Relaxed structures from a DFT study of an O vacancy near the interface of amorphous HfO2 on amorphous InGaZn4O7

They can include metastable forms and reference structures, such as a clean host or a free molecule. Learned potentials proposed many of the starting structures, and made any amorphous part.

A periodic cell (Ga11Hf40In11O156Zn44, charge +1, net moment 1 μB), relaxed in r2SCAN:
262
Lattice="11 0 0 0 11 0 0 0 26.5684" pbc="T T T"
O 4.428 8.654 0.067
O 2.988 6.491 0.611
O 10.972 7.156 0.571
In 1.463 2.588 0.841
O 6.795 8.998 0.882
O 9.715 9.524 0.905
Zn 0.116 10.849 1.021
Zn 7.334 7.133 1.101
O 1.888 10.029 1.232
O 6.174 5.574 1.322
Zn 2.864 8.406 1.327
Zn 5.889 1.839 1.446
O 5.195 0.011 1.503
O 1.317 4.543 1.474
In 7.979 10.546 1.588
Zn 4.393 5.977 1.928
Zn 3.325 0.097 2.048
O 10.828 1.617 2.011
Zn 10.137 7.929 2.191
O 7.757 1.469 2.322
Zn 5.54 9.177 2.439
O 2.598 1.869 2.458
O 5.338 3.285 2.592
O 8.857 4.139 2.683
Zn 6.885 4.38 2.709
Ga 9.264 2.379 2.776
O 8.39 7.264 2.796
O 4.242 7.83 2.766
Zn 1.434 5.186 3.246
O 3.416 5.457 3.615
O 7.022 9.96 3.576
Zn 0.952 1.83 3.691
O 0.052 6.471 3.679
In 3.683 3.221 3.75
O 10.247 9.145 3.922
O 3.935 10.553 3.917
In 8.986 5.706 4.135
Zn 5.722 0.216 4.357
O 1.669 3.514 4.443
Ga 3.683 7.138 4.448
Zn 8.157 8.664 4.449
O 9.903 1.852 4.509
O 2.165 8.306 4.532
O 7.032 4.858 4.646
Zn 10.085 10.917 4.689
Ga 0.378 7.911 4.784
O 1.222 0.278 5.04
O 4.964 2.033 5.028
Ga 2.692 10.016 5.091
Zn 6.299 3.335 5.475
O 8.204 7.177 5.689
O 5.008 7.366 5.679
Zn 0.924 4.61 5.939
O 9.941 4.904 5.877
Zn 9.461 3.014 6.099
Zn 6.462 6.109 6.115
O 8.839 10.368 6.082
O 2.183 5.956 6.449
O 5.942 10.821 6.367
Ga 1.117 1.306 6.603
O 0.011 7.883 6.574
Zn 5.307 8.961 6.735
Zn 4.609 1.276 6.767
O 7.681 2.373 6.75
O 3.272 9.508 6.789
Ga 7.623 0.457 6.917
O 0.345 2.913 6.939
O 5.287 4.448 6.907
In 9.392 6.508 7.333
Zn 10.104 9.497 7.326
O 2.783 1.117 7.366
Zn 3.625 5.2 7.471
O 0.107 0.176 7.677
Zn 1.814 7.464 7.656
O 7.562 5.455 8
O 6.302 8.273 8.328
Ga 2.578 10.379 8.332
In 6.522 3.573 8.439
O 5.141 1.955 8.552
O 7.647 0.195 8.731
Zn 0.576 3.821 8.719
O 10.644 5.524 8.738
O 9.361 8.33 8.745
O 3.461 6.792 8.875
O 1.454 8.976 8.854
O 2.536 4.029 8.956
Zn 3.247 2.251 9.236
Ga 0.146 0.849 9.398
Zn 4.585 8.274 9.401
O 4.148 10.177 9.447
Zn 5.732 0.419 9.543
In 6.669 6.357 9.644
O 1.961 0.682 9.756
O 10.601 2.517 9.806
In 7.669 9.253 9.775
O 5.295 4.762 10.089
In 10.892 8.871 10.308
O 7.309 3.009 10.443
O 10.025 10.824 10.386
Zn 8.244 1.268 10.451
In 3.245 5.41 10.455
Ga 10.228 5.832 10.48
O 5.981 7.916 10.846
O 8.379 6.031 10.897
O 0.49 7.031 11.089
O 6.855 10.901 11.073
O 3.952 1.884 11.178
In 3.202 10.805 11.298
Zn 5.51 3.21 11.403
O 8.893 8.792 11.492
Zn 8.36 4.175 11.672
O 10.381 4.463 11.726
Zn 10.705 2.534 11.767
O 1.482 9.71 11.885
O 2.256 4.517 12.127
O 3.658 6.745 12.126
Zn 2.031 7.877 12.169
Zn 9.318 10.538 12.274
O 9.034 1.52 12.383
Zn 2.624 2.62 12.384
O 4.484 9.593 12.413
Zn 8.262 7.312 12.554
Ga 5.101 7.827 12.559
Zn 6.293 10.617 12.862
O 0.969 1.71 12.965
Zn 0.546 5.416 13.057
O 5.146 3.882 13.219
O 6.508 6.945 13.408
O 8.163 4.07 13.599
Zn 3.491 5.099 13.584
Zn 0.997 10.751 13.686
O 5.032 0.742 13.792
O 1.376 7.096 13.797
O 9.529 6.653 13.882
O 10.17 9.931 13.912
Ga 8.417 2.26 14.052
Zn 6.45 5.017 14.084
O 7.193 9.539 14.211
O 2.903 2.814 14.371
Zn 10.734 8.074 14.36
Zn 4.108 10.132 14.402
O 10.972 4.314 14.607
O 4.528 8.136 14.64
O 2.274 9.658 14.77
Hf 4.744 2.37 14.902
Hf 0.934 2.569 15.032
O 9.739 1.863 15.33
Hf 9.292 5.231 15.338
O 3.073 5.689 15.391
Hf 2.585 7.668 15.427
Hf 8.747 10.238 15.421
Hf 6.508 7.855 15.493
O 1.091 0.703 15.555
O 7.305 5.942 15.625
O 5.17 4.045 16.006
O 8.457 8.365 16.146
O 0.675 7.983 16.174
O 8.173 3.783 16.275
O 7.6 0.63 16.36
O 4.737 1.207 16.487
O 1.808 3.284 16.745
O 10.262 9.998 16.682
O 5.849 9.28 16.876
Hf 1.357 10.254 16.907
O 5.445 6.726 17.017
O 9.824 6.034 17.088
O 2.949 8.832 17.148
Hf 3.352 4.668 17.167
Hf 8.78 2.122 17.347
Hf 6.648 4.821 17.415
Hf 10.149 8.012 17.532
Hf 5.935 0.222 17.678
O 1.99 0.69 18.1
O 10.283 3.539 18.132
O 2.956 6.306 18.246
Hf 4.548 8.087 18.155
O 10.28 1.052 18.299
O 7.335 3.068 18.436
Hf 0.975 2.318 18.515
O 4.909 4.345 18.482
O 0.41 9.367 18.7
O 7.741 5.977 18.777
O 7.683 0.543 18.86
O 8.773 8.766 18.905
O 4.846 10.004 18.97
O 2.375 3.872 19.138
Hf 9.616 5.168 19.205
O 0.218 6.778 19.205
O 5.232 1.595 19.302
Hf 9.442 10.671 19.592
O 5.647 7.505 19.813
Hf 4.25 3.304 20.096
Hf 1.849 5.731 20.056
Hf 7.704 7.715 20.258
Hf 7.275 2.119 20.391
O 0.736 2.056 20.521
O 8.707 3.754 20.494
Hf 1.171 8.905 20.458
Hf 4.457 0.066 20.592
O 2.772 7.608 20.602
O 2.487 10.401 20.63
O 0.023 4.715 20.738
O 9.066 1.223 20.84
O 9.046 6.478 20.952
O 5.935 3.546 21.122
O 10.947 10.447 21.076
O 3.421 1.751 21.221
O 3.553 5.019 21.185
O 8.421 9.594 21.28
O 6.286 0.549 21.414
Hf 10.134 2.815 21.564
Hf 4.735 7.449 21.667
Hf 1.661 0.816 21.907
O 4.792 9.508 21.887
O 0.011 8.045 22.06
O 6.779 8.016 22.126
O 1.427 5.983 22.318
Hf 10.238 5.954 22.496
O 5.749 5.956 22.641
O 7.797 2.563 22.679
Hf 6.708 10.055 22.685
O 1.717 3.215 22.901
Hf 9.974 9.937 22.882
O 10.874 1.204 22.961
Hf 6.556 4.144 23.01
Hf 2.922 4.665 23.118
O 1.626 9.774 23.051
O 10.324 4.001 23.219
O 8.293 5.533 23.445
O 3.606 7.411 23.359
Hf 1.573 7.745 23.484
O 4.628 3.54 23.636
O 8.348 10.939 23.567
O 2.401 1.017 23.846
O 8.89 8.317 23.78
Hf 7.155 7.134 24.095
O 5.753 0.657 24.237
Hf 0.54 2.504 24.515
O 10.976 6.763 24.491
O 6.13 8.948 24.473
Hf 7.768 1.554 24.643
O 2.468 5.734 24.802
O 10.795 9.75 24.803
Hf 4.092 1.937 24.869
Zn 9.157 4.191 24.92
O 7.212 3.628 24.994
O 9.559 2.149 25.111
Hf 1.875 10.46 25.101
O 5.649 6.148 25.242
O 2.143 8.421 25.318
Hf 3.955 7.181 25.432
O 2.411 2.993 25.57
Hf 9.873 8.149 25.665
O 3.71 0.09 25.797
O 0 4.155 25.757
O 8.214 7.045 25.916
Hf 5.605 10.233 26.025
O 0.824 0.962 26.061
O 7.324 0.421 26.306
Zn 5.94 4.44 26.275
O 5.127 2.656 26.398
Hf 1.117 5.701 26.387

A periodic cell (Ga11Hf40In11O156Zn44, charge +2), relaxed in r2SCAN:
262
Lattice="11 0 0 0 11 0 0 0 26.5684" pbc="T T T"
O 4.39 8.622 0.142
O 10.957 7.109 0.544
O 2.968 6.465 0.656
In 1.485 2.499 0.862
O 6.78 8.96 0.911
O 9.729 9.483 0.876
Zn 7.339 7.1 1.1
Zn 0.172 10.77 1.055
O 6.191 5.537 1.313
Zn 5.909 1.796 1.427
Zn 2.866 8.352 1.449
O 1.304 4.464 1.485
O 1.872 9.951 1.501
O 5.191 10.98 1.509
In 7.997 10.504 1.568
O 10.87 1.55 2.029
Zn 4.433 5.98 1.961
Zn 3.348 0.047 2.137
Zn 10.181 7.909 2.173
O 7.797 1.426 2.307
O 2.639 1.833 2.483
Zn 5.54 9.148 2.5
O 5.387 3.247 2.561
O 8.913 4.095 2.649
Zn 6.933 4.34 2.69
Ga 9.306 2.332 2.769
O 8.439 7.221 2.772
O 4.259 7.782 2.861
Zn 1.489 5.15 3.236
O 3.464 5.402 3.619
O 0.126 6.487 3.645
O 7.077 9.933 3.58
Zn 0.994 1.787 3.72
In 3.748 3.186 3.746
O 10.253 9.147 3.937
O 4.044 10.541 3.975
In 9.073 5.658 4.093
Zn 5.837 0.219 4.388
O 1.728 3.478 4.443
Zn 8.194 8.59 4.374
O 9.943 1.831 4.516
O 7.129 4.822 4.624
Ga 3.668 7.045 4.565
O 2.215 8.322 4.612
Zn 10.085 10.904 4.734
Ga 0.422 7.93 4.762
O 5.064 2.026 5.022
O 1.291 0.267 5.1
Ga 2.777 10.022 5.133
Zn 6.403 3.316 5.497
O 8.284 7.156 5.659
O 5.073 7.354 5.711
O 10.057 4.897 5.844
Zn 1.051 4.606 5.918
Zn 9.554 3.009 6.109
Zn 6.543 6.098 6.071
O 8.936 10.401 6.225
O 2.362 6.004 6.281
O 6.068 10.835 6.414
Ga 1.186 1.309 6.649
O 0.087 7.864 6.57
Zn 4.685 1.267 6.749
Zn 5.404 8.976 6.704
O 7.79 2.381 6.806
O 3.425 9.585 6.83
O 0.429 2.934 6.948
O 5.392 4.481 6.865
Ga 7.71 0.492 7.029
In 9.486 6.478 7.273
Zn 10.264 9.494 7.341
O 2.863 1.165 7.416
Zn 3.723 5.213 7.446
Zn 1.963 7.472 7.556
O 0.173 0.206 7.75
O 7.674 5.506 7.995
O 6.389 8.313 8.336
Ga 2.73 10.449 8.4
O 5.253 1.977 8.484
In 6.563 3.638 8.457
Zn 0.655 3.879 8.718
O 10.776 5.617 8.723
O 2.614 4.08 8.829
O 3.515 6.791 8.838
O 1.64 8.977 8.761
O 7.684 0.204 8.9
O 9.585 8.36 8.858
Zn 3.337 2.313 9.17
Zn 4.577 8.304 9.398
Ga 0.239 0.902 9.456
Zn 5.758 0.462 9.561
In 6.662 6.418 9.577
In 7.835 9.213 9.627
O 4.244 10.211 9.56
O 2.023 0.638 9.827
O 10.668 2.568 9.795
O 5.399 4.809 10.014
In 0.248 9.043 10.255
O 7.449 3.146 10.369
In 3.398 5.35 10.426
Ga 10.222 6.045 10.391
Zn 8.271 1.397 10.543
O 10.128 10.814 10.457
O 5.866 7.871 10.84
O 8.399 6.309 10.865
O 3.96 2.042 11.021
O 0.301 7.255 11.253
O 6.535 0.704 11.358
Zn 5.784 2.616 11.522
In 3.403 10.946 11.495
Zn 8.319 4.388 11.553
O 10.325 4.613 11.607
Zn 10.824 2.73 11.711
O 8.197 9.256 11.692
O 2.226 4.483 11.928
O 1.645 9.733 11.902
O 3.589 6.735 12.167
Zn 2.008 7.885 12.26
Zn 9.458 10.72 12.29
O 9.112 1.703 12.446
Zn 2.651 2.62 12.351
Zn 8.174 7.457 12.56
Ga 5.056 7.778 12.558
O 4.709 9.609 12.556
Zn 6.59 10.232 12.586
O 0.921 1.806 12.977
Zn 0.08 5.606 13.085
O 5.546 3.247 13.361
O 6.433 6.859 13.419
O 3.639 0.868 13.461
O 8.14 4.26 13.477
Zn 2.83 5.287 13.597
Zn 1.127 10.833 13.667
O 1.367 6.939 13.827
O 9.52 6.752 13.859
O 10.2 9.945 13.861
Ga 8.983 2.74 14.034
Zn 6.347 4.914 13.959
O 2.745 3.256 14.333
O 7.127 9.486 14.295
Zn 10.819 8.146 14.413
O 10.588 4.152 14.519
Zn 4.089 10.193 14.524
Hf 4.463 2.3 14.756
O 4.496 8.168 14.757
O 2.146 9.548 14.8
Hf 0.911 2.602 15.027
O 9.771 1.716 15.322
Hf 9.138 5.413 15.43
Hf 8.75 10.166 15.378
O 1.252 0.768 15.53
O 3.024 5.713 15.476
Hf 6.423 7.806 15.54
O 7.153 5.841 15.625
Hf 2.586 7.683 15.553
O 4.815 0.656 15.947
O 8.206 3.709 16.114
O 4.933 3.771 16.1
O 8.503 8.244 16.095
O 0.651 7.807 16.213
O 7.606 0.548 16.306
O 10.32 9.932 16.57
O 1.689 3.325 16.762
Hf 1.363 10.308 16.932
O 5.313 6.629 17.015
O 5.942 9.13 17.009
Hf 3.275 4.643 17.186
O 9.786 6.008 17.207
O 2.91 8.864 17.225
Hf 8.747 2.053 17.268
Hf 6.524 4.706 17.404
Hf 5.894 0.104 17.591
Hf 10.164 8.014 17.564
O 1.975 0.768 18.093
O 10.178 3.494 18.132
O 10.232 1 18.236
Hf 4.477 7.967 18.238
O 7.252 2.964 18.312
O 2.93 6.312 18.291
Hf 0.879 2.341 18.549
O 4.839 4.344 18.529
O 7.604 5.81 18.717
O 0.329 9.463 18.683
O 7.609 0.447 18.801
O 8.724 8.727 18.878
O 4.771 9.956 18.916
O 5.131 1.542 19.178
O 2.295 3.868 19.155
Hf 9.459 5.091 19.229
O 0.298 6.956 19.317
Hf 9.405 10.626 19.564
O 5.635 7.479 19.844
Hf 4.175 3.272 20.108
Hf 1.808 5.721 20.101
Hf 7.185 2.028 20.295
Hf 7.655 7.773 20.315
O 8.589 3.678 20.435
Hf 1.084 8.812 20.418
Hf 4.359 0.016 20.519
O 0.618 2.041 20.538
O 2.402 10.357 20.547
O 2.769 7.601 20.612
O 10.916 4.721 20.72
O 8.975 1.165 20.788
O 8.96 6.453 20.908
O 5.883 3.44 21.107
O 10.882 10.389 21.07
O 3.331 1.704 21.163
O 3.534 5.001 21.181
O 8.362 9.558 21.247
O 6.192 0.525 21.362
Hf 9.985 2.756 21.603
Hf 4.686 7.43 21.693
Hf 1.583 0.747 21.852
O 4.694 9.498 21.877
O 10.943 8.011 22.064
O 6.704 8.044 22.17
O 1.394 5.966 22.299
Hf 10.191 5.933 22.476
O 5.742 5.915 22.621
O 7.847 2.545 22.664
Hf 6.558 10.096 22.739
O 10.828 1.181 22.947
Hf 9.883 9.889 22.865
O 1.725 3.265 22.964
Hf 6.548 4.099 22.971
O 1.639 9.731 22.989
Hf 2.942 4.694 23.145
O 10.29 3.977 23.206
O 8.263 5.518 23.411
O 3.558 7.302 23.364
Hf 1.524 7.721 23.478
O 8.278 10.914 23.542
O 4.622 3.509 23.626
O 2.366 1.006 23.78
O 8.83 8.291 23.781
Hf 7.102 7.104 24.098
O 5.725 0.599 24.192
Hf 0.539 2.481 24.506
O 10.938 6.729 24.462
O 6.029 8.899 24.504
Hf 7.755 1.529 24.662
O 10.787 9.681 24.735
Hf 4.065 1.906 24.851
Zn 9.144 4.164 24.911
O 2.439 5.699 24.852
O 7.199 3.608 24.961
Hf 1.851 10.442 25.002
O 9.545 2.105 25.107
O 5.597 6.121 25.245
O 2.146 8.425 25.29
Hf 3.911 7.17 25.477
O 2.405 2.922 25.598
Hf 9.85 8.103 25.646
O 10.985 4.113 25.742
O 3.671 0.043 25.762
O 8.189 7.003 25.901
O 0.824 0.883 26.052
Hf 5.556 10.186 26.07
O 7.294 0.377 26.296
Zn 5.923 4.409 26.264
O 5.151 2.595 26.355
Hf 1.103 5.633 26.425

A periodic cell (Ga11Hf40In11O156Zn44, charge +2), relaxed in r2SCAN:
262
Lattice="11 0 0 0 11 0 0 0 26.5684" pbc="T T T"
O 4.381 8.605 0.135
O 10.955 7.094 0.545
O 2.958 6.445 0.652
In 1.443 2.494 0.856
O 6.753 8.926 0.921
O 9.704 9.458 0.876
Zn 0.129 10.762 1.038
Zn 7.312 7.068 1.096
O 6.157 5.505 1.337
Zn 5.897 1.767 1.417
Zn 2.832 8.336 1.412
O 1.853 9.946 1.416
O 1.286 4.457 1.465
O 5.182 10.955 1.491
In 7.97 10.466 1.584
O 10.83 1.527 2.034
Zn 4.402 5.976 1.981
Zn 3.327 0.042 2.065
Zn 10.155 7.883 2.165
O 7.758 1.387 2.336
O 2.591 1.803 2.474
Zn 5.491 9.129 2.498
O 5.357 3.172 2.604
O 8.88 4.055 2.646
Zn 6.894 4.277 2.687
Ga 9.27 2.29 2.787
O 8.414 7.196 2.776
O 4.185 7.777 2.87
Zn 1.459 5.143 3.207
O 3.429 5.387 3.637
O 0.105 6.482 3.636
O 7.043 9.899 3.582
Zn 0.951 1.755 3.722
In 3.696 3.147 3.748
O 10.218 9.144 3.92
O 4.021 10.546 3.91
In 9.025 5.627 4.072
Zn 5.815 0.223 4.366
O 1.671 3.463 4.405
Zn 8.179 8.579 4.394
O 9.906 1.79 4.537
O 7.08 4.734 4.619
Ga 3.564 7.047 4.575
O 2.167 8.364 4.68
Ga 0.378 7.93 4.755
Zn 10.062 10.867 4.801
O 4.959 1.998 5.098
Ga 2.763 10.07 5.097
O 1.276 0.301 5.172
Zn 6.312 3.273 5.558
O 8.144 7.102 5.653
O 4.96 7.354 5.729
O 9.998 4.896 5.822
Zn 1.008 4.611 5.856
Zn 6.425 6.092 5.912
Zn 9.528 3.003 6.104
O 2.309 5.984 6.28
O 8.975 10.263 6.292
O 6.145 10.791 6.362
O 10.954 7.805 6.522
Zn 4.577 1.032 6.743
Ga 1.114 1.355 6.717
Zn 5.444 8.961 6.675
O 7.806 2.32 6.823
O 3.587 9.922 6.763
O 0.401 3.009 6.946
Ga 7.767 0.416 7.039
O 5.485 4.577 6.96
In 9.396 6.461 7.245
Zn 3.752 5.297 7.414
Zn 10.388 9.449 7.482
O 2.749 1.244 7.591
O 10.948 0.379 7.786
Zn 1.596 7.165 7.756
O 7.866 5.334 8.24
O 6.351 8.197 8.318
O 5.287 1.948 8.387
Ga 2.672 10.433 8.367
In 6.706 3.53 8.458
O 1.437 9.012 8.492
Zn 0.713 4.058 8.638
O 0.018 5.882 8.65
O 2.675 4.159 8.785
O 7.635 0.093 8.903
O 3.401 6.79 8.883
O 9.534 8.153 8.891
Zn 3.464 2.447 9.07
Zn 4.556 8.249 9.346
Zn 5.723 0.384 9.424
Ga 0.123 1.069 9.49
O 4.172 10.154 9.518
In 6.65 6.297 9.631
In 7.822 9.1 9.586
O 1.772 0.287 9.906
O 10.911 2.788 9.855
O 5.42 4.632 10.134
Ga 10.206 6.505 10.229
O 7.582 3.046 10.414
In 3.428 5.331 10.449
In 0.592 9.446 10.363
O 10.017 10.936 10.489
Zn 8.116 1.211 10.752
O 5.741 7.735 10.818
O 3.848 2.029 10.924
O 8.393 6.373 10.88
O 0.307 7.607 11.217
O 6.23 0.671 11.283
Zn 5.721 2.706 11.425
Zn 8.563 4.385 11.423
O 10.446 4.974 11.448
In 3.58 10.941 11.493
Zn 0.471 3.345 11.598
O 8.084 9.216 11.651
O 2.224 4.379 11.901
O 1.833 9.793 12.097
O 3.553 6.654 12.215
Zn 2.022 7.885 12.299
Zn 9.475 10.471 12.294
Zn 2.725 2.489 12.452
Zn 8.138 7.455 12.581
Ga 5.033 7.722 12.578
O 4.749 9.559 12.605
Zn 6.604 10.292 12.607
O 8.494 1.112 12.798
O 0.795 1.991 12.968
Zn 10.985 5.738 13.112
O 5.64 3.217 13.346
O 3.662 0.889 13.446
O 8.345 4.129 13.401
O 6.426 6.808 13.401
Zn 2.758 5.254 13.63
Zn 1.182 10.853 13.734
Zn 6.514 4.868 13.888
O 9.452 6.787 13.916
O 1.372 6.973 13.851
O 10.274 9.899 13.89
Ga 8.786 2.459 13.962
O 2.802 3.266 14.337
O 7.145 9.42 14.274
Zn 10.818 8.124 14.473
Zn 4.121 10.178 14.548
O 10.842 4.423 14.63
Hf 4.53 2.326 14.769
O 4.499 8.118 14.768
O 2.209 9.582 14.917
Hf 0.881 2.676 15.008
O 9.835 1.895 15.333
Hf 8.743 10.144 15.348
O 1.239 0.803 15.503
Hf 9.211 5.34 15.461
O 3.017 5.702 15.508
Hf 6.442 7.768 15.523
O 7.186 5.82 15.581
Hf 2.602 7.67 15.607
O 4.858 0.649 15.916
O 8.17 3.72 16.149
O 4.958 3.761 16.116
O 8.492 8.273 16.137
O 0.663 7.825 16.245
O 7.65 0.581 16.25
O 10.314 9.956 16.56
O 1.723 3.311 16.774
Hf 1.367 10.317 16.906
O 5.361 6.615 17.026
O 5.947 9.13 16.981
Hf 3.287 4.627 17.202
O 9.784 6.024 17.23
Hf 8.764 2.066 17.283
O 2.915 8.841 17.283
Hf 6.546 4.717 17.399
Hf 5.922 0.096 17.582
Hf 10.149 8.034 17.565
O 2 0.763 18.074
O 10.196 3.504 18.124
O 10.254 1.007 18.237
Hf 4.516 7.969 18.234
O 7.276 2.967 18.335
O 2.958 6.301 18.307
Hf 0.904 2.334 18.534
O 4.862 4.329 18.535
O 7.615 5.817 18.737
O 0.317 9.474 18.681
O 7.637 0.447 18.765
O 8.726 8.729 18.895
O 4.818 9.952 18.913
O 5.149 1.532 19.173
O 2.313 3.859 19.168
Hf 9.47 5.088 19.24
O 0.324 6.963 19.333
Hf 9.43 10.623 19.559
O 5.644 7.47 19.852
Hf 4.192 3.261 20.107
Hf 1.825 5.717 20.106
Hf 7.199 2.024 20.297
Hf 7.666 7.757 20.322
O 8.606 3.672 20.447
Hf 1.091 8.799 20.406
Hf 4.375 0.004 20.518
O 0.64 2.023 20.53
O 2.417 10.343 20.547
O 2.771 7.588 20.646
O 10.932 4.711 20.719
O 8.988 1.159 20.779
O 8.978 6.444 20.92
O 5.897 3.428 21.113
O 10.895 10.374 21.072
O 3.352 1.688 21.17
O 3.554 4.994 21.189
O 8.371 9.55 21.257
O 6.21 0.508 21.354
Hf 10.013 2.744 21.593
Hf 4.695 7.41 21.698
Hf 1.599 0.732 21.856
O 4.709 9.483 21.872
O 10.96 7.998 22.066
O 6.716 8.025 22.173
O 1.404 5.942 22.308
Hf 10.204 5.918 22.485
O 5.755 5.9 22.636
O 7.849 2.522 22.67
Hf 6.574 10.077 22.732
O 10.833 1.165 22.939
O 1.73 3.232 22.947
Hf 9.895 9.87 22.864
Hf 6.556 4.077 22.98
O 1.644 9.723 23.006
Hf 2.945 4.663 23.14
O 10.303 3.958 23.203
O 8.274 5.492 23.424
O 3.576 7.302 23.375
Hf 1.543 7.709 23.469
O 4.627 3.487 23.63
O 8.287 10.888 23.553
O 2.358 0.987 23.797
O 8.848 8.257 23.776
Hf 7.111 7.083 24.098
O 5.729 0.579 24.195
Hf 0.542 2.458 24.498
O 10.956 6.71 24.468
O 6.045 8.879 24.502
Hf 7.758 1.504 24.664
O 10.781 9.674 24.748
O 2.456 5.673 24.845
Hf 4.059 1.889 24.855
Zn 9.145 4.139 24.907
O 7.197 3.583 24.971
Hf 1.847 10.42 25.026
O 9.547 2.086 25.103
O 5.608 6.105 25.259
O 2.138 8.396 25.295
Hf 3.917 7.145 25.475
O 2.402 2.906 25.597
Hf 9.852 8.086 25.645
O 10.985 4.092 25.737
O 3.673 0.027 25.765
O 8.188 6.991 25.91
O 0.81 0.877 26.054
Hf 5.559 10.165 26.06
O 7.294 0.354 26.304
Zn 5.913 4.391 26.263
O 5.138 2.583 26.365
Hf 1.097 5.626 26.398
